Relaxed point defects in W2S4IAg (P2/c)

Each is one defect in a periodic cell, named by the atoms that it adds and removes. Nearby atoms may have rearranged, and its site needn't be the most stable one. Unless it was free, the lattice is the bulk crystal's, which may come from another functional.

One interstitial H atom (Ag16HI16S64W32, charge +1), loosely relaxed in r2SCAN+rVV10:
129
Lattice="0 12.6948 0 0.9729 6.3474 -11.0065 -20.2466 0 -0.0821" pbc="T T T"
W -2.167 8.711 -10.827
W -2.166 11.883 -10.825
W -2.157 15.058 -10.827
W -2.163 18.231 -10.825
I -7.113 17.509 -10.717
I -7.24 11.207 -10.638
S -17.739 8.68 -10.535
S -17.736 11.86 -10.533
S -17.737 15.028 -10.536
S -17.737 18.203 -10.538
S -14.637 8.685 -10.258
S -14.629 11.854 -10.263
S -14.628 18.205 -10.26
S -14.638 15.032 -10.246
Ag -9.213 6.461 -9.626
Ag -9.281 9.394 -9.586
Ag -9.273 12.993 -9.59
Ag -9.273 15.993 -9.572
S -3.871 5.539 -9.123
S -3.88 8.712 -9.131
S -3.876 11.888 -9.124
S -3.869 15.062 -9.134
S -0.772 5.539 -8.855
S -0.775 8.713 -8.857
S -0.775 11.884 -8.856
S -0.769 15.058 -8.855
W -16.348 5.502 -8.569
W -16.35 8.679 -8.565
W -16.343 11.854 -8.568
W -16.354 15.026 -8.561
I -11.311 11.219 -8.487
I -11.338 4.885 -8.353
W -2.405 7.127 -8.072
W -2.408 10.299 -8.074
W -2.405 13.473 -8.073
W -2.402 16.646 -8.073
I -7.35 14.396 -7.991
S -17.984 7.09 -7.789
I -7.46 8.022 -7.832
S -17.98 10.272 -7.783
S -17.981 13.437 -7.781
S -17.987 16.615 -7.783
S -14.873 7.084 -7.532
S -14.865 10.269 -7.527
S -14.876 13.443 -7.515
S -14.883 16.608 -7.506
Ag -9.27 6.064 -6.888
Ag -9.44 9.87 -6.864
Ag -9.441 12.795 -6.827
Ag -9.452 15.835 -6.794
S -4.12 3.949 -6.38
S -4.117 7.12 -6.373
S -4.123 10.296 -6.378
S -4.116 13.467 -6.373
S -1.015 3.949 -6.102
S -1.014 7.123 -6.103
S -1.016 10.297 -6.105
S -1.016 13.469 -6.102
W -16.597 3.917 -5.811
W -16.583 7.064 -5.835
I -11.682 8.027 -5.824
W -16.572 10.298 -5.834
W -16.586 13.445 -5.812
I -11.692 14.343 -5.777
W -2.647 5.536 -5.321
W -2.648 8.711 -5.323
W -2.648 11.883 -5.321
W -2.649 15.058 -5.322
I -7.735 11.241 -5.079
I -7.702 4.721 -5.033
S -18.226 5.507 -5.03
S -18.178 8.684 -5.023
S -18.214 11.856 -5.031
S -18.229 15.026 -5.031
H -13.755 8.546 -4.893
S -15.115 5.494 -4.761
S -15.165 8.675 -4.772
S -15.103 11.874 -4.76
S -15.13 15.035 -4.748
Ag -9.886 6.445 -4.164
Ag -9.995 3.188 -4.066
Ag -9.823 9.387 -4.137
Ag -9.874 12.966 -4.087
S -4.365 2.364 -3.629
S -4.359 5.541 -3.622
S -4.359 8.714 -3.629
S -4.36 11.885 -3.622
S -1.261 2.363 -3.352
S -1.256 8.71 -3.354
S -1.258 11.887 -3.352
S -1.259 5.537 -3.35
W -16.841 2.33 -3.059
W -16.828 5.506 -3.061
W -16.819 11.85 -3.061
W -16.813 8.676 -3.02
I -11.834 11.127 -2.982
I -11.953 4.921 -2.876
W -2.894 3.951 -2.57
W -2.891 7.127 -2.569
I -7.914 7.95 -2.56
W -2.888 10.299 -2.572
W -2.894 13.474 -2.57
I -8.022 1.715 -2.415
S -18.47 3.923 -2.279
S -18.459 7.096 -2.276
S -18.456 10.265 -2.278
S -18.463 13.432 -2.28
S -15.372 3.91 -1.999
S -15.346 7.076 -1.99
S -15.351 10.275 -1.982
S -15.358 13.445 -2.006
Ag -9.947 12.554 -1.358
Ag -10.039 3.468 -1.31
Ag -10 6.425 -1.347
Ag -9.914 9.618 -1.347
S -4.61 0.772 -0.873
S -4.611 3.949 -0.877
S -4.606 7.123 -0.872
S -4.601 10.293 -0.879
S -1.506 0.777 -0.6
S -1.506 3.948 -0.6
S -1.502 7.12 -0.6
S -1.499 10.298 -0.601
W -17.074 0.746 -0.309
W -17.082 3.921 -0.307
W -17.07 7.093 -0.305
W -17.073 10.27 -0.304
I -12.048 1.597 -0.246
I -12.092 8.098 -0.189

One interstitial H atom (Ag16HI16S64W32, charge -1), relaxed in r2SCAN+rVV10:
129
Lattice="0 12.6948 0 0.9729 6.3474 -11.0065 -20.2466 0 -0.0821" pbc="T T T"
W -2.146 8.7 -10.826
I -7.21 11.279 -10.8
W -2.137 11.871 -10.82
W -2.139 15.048 -10.824
W -2.146 18.222 -10.824
I -7.245 17.514 -10.638
S -17.765 8.695 -10.503
S -17.77 11.867 -10.505
S -17.772 15.042 -10.5
S -17.771 18.219 -10.509
S -14.663 8.696 -10.219
S -14.671 11.875 -10.232
S -14.675 15.045 -10.222
S -14.668 18.213 -10.227
Ag -9.293 9.566 -9.68
Ag -9.273 12.934 -9.736
Ag -9.289 6.646 -9.579
Ag -9.345 15.833 -9.617
S -3.856 5.527 -9.124
S -3.859 8.702 -9.133
S -3.858 11.877 -9.126
S -3.856 15.053 -9.133
S -0.753 5.534 -8.857
S -0.759 8.703 -8.855
S -0.751 15.044 -8.854
S -0.757 11.875 -8.847
I -11.396 11.308 -8.742
W -16.395 5.512 -8.536
W -16.383 8.692 -8.529
W -16.385 11.868 -8.534
W -16.385 15.038 -8.529
I -11.332 4.954 -8.418
W -2.39 7.117 -8.072
I -7.416 8.119 -8.085
W -2.392 10.289 -8.072
W -2.391 13.465 -8.072
W -2.375 16.636 -8.078
I -7.528 14.34 -7.965
S -18.022 7.107 -7.752
S -18.015 10.281 -7.749
S -18.012 13.453 -7.744
S -18.018 16.622 -7.745
S -14.93 7.09 -7.486
S -14.916 10.284 -7.478
S -14.905 13.452 -7.481
S -14.914 16.627 -7.476
Ag -9.712 9.679 -6.91
Ag -9.55 12.55 -6.921
Ag -9.263 16.584 -6.863
Ag -9.897 6.749 -6.75
S -4.08 3.94 -6.391
S -4.104 7.11 -6.373
S -4.109 10.284 -6.379
S -4.108 13.463 -6.375
I -12.175 8.446 -6.179
S -0.993 3.939 -6.102
S -0.999 7.115 -6.104
S -1.004 10.291 -6.103
S -1.004 13.458 -6.1
W -16.622 3.932 -5.779
W -16.63 7.108 -5.782
W -16.624 10.28 -5.78
W -16.614 13.454 -5.779
I -11.473 14.441 -5.827
W -2.626 5.529 -5.32
H -8.997 7.428 -5.286
W -2.631 8.702 -5.324
W -2.64 11.874 -5.321
W -2.631 15.048 -5.321
I -7.835 11.026 -5.187
I -7.177 4.348 -5.091
S -18.255 5.519 -4.997
S -18.264 8.697 -5
S -18.249 11.872 -4.997
S -18.247 15.039 -4.994
S -15.154 5.526 -4.73
S -15.173 8.693 -4.711
S -15.144 11.865 -4.727
S -15.145 15.045 -4.722
Ag -9.634 3.124 -4.169
Ag -9.173 6.011 -4.155
Ag -9.849 8.79 -4.229
Ag -9.723 12.915 -4.13
S -4.343 2.354 -3.624
S -4.327 5.541 -3.614
S -4.338 8.701 -3.628
S -4.353 11.876 -3.621
S -1.242 2.351 -3.351
S -1.239 8.708 -3.354
S -1.248 11.877 -3.353
S -1.235 5.528 -3.349
I -11.752 5.043 -3.217
I -11.674 10.955 -3.178
W -16.856 2.345 -3.026
W -16.864 5.519 -3.028
W -16.882 8.694 -3.024
W -16.86 11.865 -3.028
W -2.871 3.942 -2.569
W -2.86 7.121 -2.564
W -2.876 10.291 -2.57
W -2.877 13.462 -2.568
I -8.051 1.603 -2.26
S -18.491 3.93 -2.246
S -18.503 7.101 -2.247
I -7.628 8.003 -2.242
S -18.502 10.288 -2.246
S -18.489 13.456 -2.248
S -15.387 3.935 -1.969
S -15.4 7.109 -1.976
S -15.397 10.274 -1.97
S -15.388 13.45 -1.974
Ag -10.032 6.639 -1.551
Ag -9.833 9.568 -1.485
Ag -10.07 3.622 -1.445
Ag -10.135 12.455 -1.355
S -4.592 0.763 -0.87
S -4.586 3.94 -0.876
S -4.568 7.106 -0.864
S -4.588 10.284 -0.874
S -1.488 0.765 -0.6
S -1.483 3.935 -0.599
S -1.476 7.112 -0.593
S -1.486 10.29 -0.601
I -12.048 1.691 -0.413
W -17.103 0.76 -0.276
W -17.105 3.933 -0.276
W -17.114 7.109 -0.278
I -12.164 8.139 -0.294
W -17.113 10.281 -0.277

One interstitial H atom (Ag16HI16S64W32, atomic moments summing to 0.8 μB), relaxed in r2SCAN+rVV10:
129
Lattice="0 12.6948 0 0.9729 6.3474 -11.0065 -20.2466 0 -0.0821" pbc="T T T"
W -2.152 8.699 -10.828
I -7.22 11.287 -10.8
W -2.149 11.871 -10.824
W -2.146 15.048 -10.826
W -2.151 18.221 -10.826
I -7.218 17.501 -10.692
S -17.76 8.696 -10.499
S -17.762 11.868 -10.498
S -17.765 15.043 -10.495
S -17.764 18.22 -10.501
S -14.659 8.697 -10.217
S -14.664 11.874 -10.228
S -14.669 15.046 -10.218
S -14.661 18.216 -10.225
Ag -9.245 9.528 -9.698
Ag -9.294 12.921 -9.683
Ag -9.277 6.606 -9.648
Ag -9.322 15.836 -9.614
S -3.86 5.526 -9.126
S -3.864 8.701 -9.133
S -3.864 11.876 -9.127
S -3.86 15.051 -9.134
S -0.758 5.531 -8.859
S -0.764 8.701 -8.857
S -0.763 11.873 -8.853
S -0.757 15.043 -8.857
I -11.398 11.22 -8.69
W -16.381 5.515 -8.53
W -16.378 8.694 -8.527
W -16.373 11.868 -8.528
W -16.377 15.039 -8.524
I -11.331 4.963 -8.445
W -2.394 7.115 -8.074
W -2.396 10.288 -8.075
W -2.395 13.463 -8.074
W -2.382 16.635 -8.08
I -7.429 8.04 -8.036
I -7.522 14.341 -7.947
S -18.012 7.107 -7.749
S -18.009 10.283 -7.746
S -18.004 13.453 -7.742
S -18.009 16.626 -7.743
S -14.92 7.1 -7.479
S -14.91 10.28 -7.469
S -14.899 13.454 -7.474
S -14.907 16.626 -7.469
Ag -9.716 9.708 -6.927
Ag -9.577 12.585 -6.908
Ag -9.318 16.536 -6.883
Ag -9.759 6.745 -6.815
S -4.085 3.935 -6.39
S -4.105 7.108 -6.375
S -4.11 10.283 -6.381
S -4.109 13.46 -6.376
S -0.998 3.937 -6.104
S -1.003 7.113 -6.106
S -1.007 10.289 -6.106
S -1.006 13.456 -6.104
I -12.057 8.233 -5.982
W -16.617 3.933 -5.774
W -16.625 7.109 -5.777
W -16.622 10.283 -5.774
W -16.611 13.455 -5.774
I -11.48 14.473 -5.833
W -2.631 5.526 -5.322
W -2.634 8.701 -5.326
W -2.642 11.873 -5.323
W -2.633 15.045 -5.323
I -7.238 4.566 -5.227
H -9.105 7.456 -5.245
I -7.824 11.034 -5.217
S -18.25 5.52 -4.993
S -18.258 8.697 -4.994
S -18.247 11.873 -4.993
S -18.245 15.041 -4.991
S -15.15 5.526 -4.726
S -15.169 8.697 -4.709
S -15.143 11.868 -4.722
S -15.142 15.045 -4.717
Ag -9.598 3.122 -4.191
Ag -9.828 8.874 -4.234
Ag -9.26 6.02 -4.092
Ag -9.711 12.936 -4.142
S -4.348 2.355 -3.63
S -4.334 5.535 -3.617
S -4.341 8.701 -3.631
S -4.356 11.875 -3.625
S -1.247 2.35 -3.352
S -1.242 5.526 -3.35
S -1.244 8.705 -3.355
S -1.251 11.877 -3.354
I -11.774 5.033 -3.211
I -11.672 10.993 -3.182
W -16.854 2.346 -3.022
W -16.859 5.519 -3.024
W -16.873 8.694 -3.019
W -16.857 11.866 -3.024
W -2.876 3.939 -2.571
W -2.87 7.119 -2.567
W -2.88 10.29 -2.572
W -2.884 13.462 -2.571
I -7.716 8.008 -2.389
I -7.995 1.651 -2.329
S -18.488 3.932 -2.242
S -18.497 7.103 -2.241
S -18.497 10.287 -2.24
S -18.487 13.456 -2.242
S -15.384 3.935 -1.966
S -15.395 7.109 -1.972
S -15.393 10.277 -1.965
S -15.385 13.451 -1.971
Ag -10.062 3.599 -1.472
Ag -10.069 6.612 -1.47
Ag -9.894 9.576 -1.434
Ag -10.083 12.493 -1.396
S -4.596 0.761 -0.872
S -4.593 3.937 -0.879
S -4.583 7.109 -0.87
S -4.592 10.283 -0.878
S -1.494 0.765 -0.602
S -1.491 3.936 -0.6
S -1.487 7.11 -0.596
S -1.491 10.288 -0.603
I -12.032 1.693 -0.425
W -17.099 0.762 -0.272
W -17.1 3.934 -0.272
W -17.106 7.109 -0.273
I -12.176 8.12 -0.257
W -17.107 10.282 -0.272
